Relaxed structures: HgI2 on WSe2

In the stack, the two sheets are strained by up to about 3% to share a cell.

The stack (Hg6I12Se24W12), relaxed in r2SCAN+rVV10:
54
Lattice="9.8308 0 0 -3.5991 11.5773 0 0 0 24.5405" pbc="T T F"
Se 1.616 0.967 7.002
Se 4.89 0.968 7.003
Se 8.169 0.967 6.999
Se -0.104 3.861 7.001
Se 3.173 3.861 7.003
Se 6.449 3.862 7.004
Se -1.823 6.756 7.003
Se 1.454 6.756 7.001
Se 4.731 6.756 7.002
Se 3.012 9.649 7
Se 6.289 9.649 7.003
Se -0.266 9.65 7.004
W 1.551 2.889 8.666
W 4.828 2.889 8.671
W 8.103 2.891 8.663
W -0.166 5.783 8.667
W 3.108 5.785 8.666
W 6.386 5.784 8.67
W -1.887 8.678 8.67
W 1.391 8.677 8.666
W 4.668 8.678 8.667
W -0.329 11.573 8.67
W 2.946 11.573 8.662
W 6.227 11.571 8.665
Se 1.613 0.969 10.335
Se 4.893 0.965 10.337
Se 8.169 0.966 10.317
Se -0.106 3.858 10.328
Se 3.169 3.864 10.331
Se 6.451 3.861 10.338
Se -1.819 6.754 10.334
Se 1.454 6.756 10.334
Se 4.728 6.756 10.333
Se -0.262 9.648 10.334
Se 3.014 9.654 10.324
Se 6.288 9.65 10.337
I 8.202 1.136 13.949
I 4.329 3.063 13.937
I 0.45 4.996 13.94
I 6.403 6.924 13.937
I 2.524 8.85 13.943
I -1.351 10.783 13.936
Hg 0.311 0.171 15.752
Hg 6.264 2.1 15.754
Hg 2.388 4.029 15.752
Hg -1.49 5.96 15.752
Hg 4.466 7.887 15.754
Hg 0.587 9.817 15.752
I 5.225 0.169 17.538
I 1.349 2.101 17.538
I 7.303 4.03 17.538
I 3.426 5.958 17.538
I -0.451 7.888 17.538
I 5.503 9.817 17.538
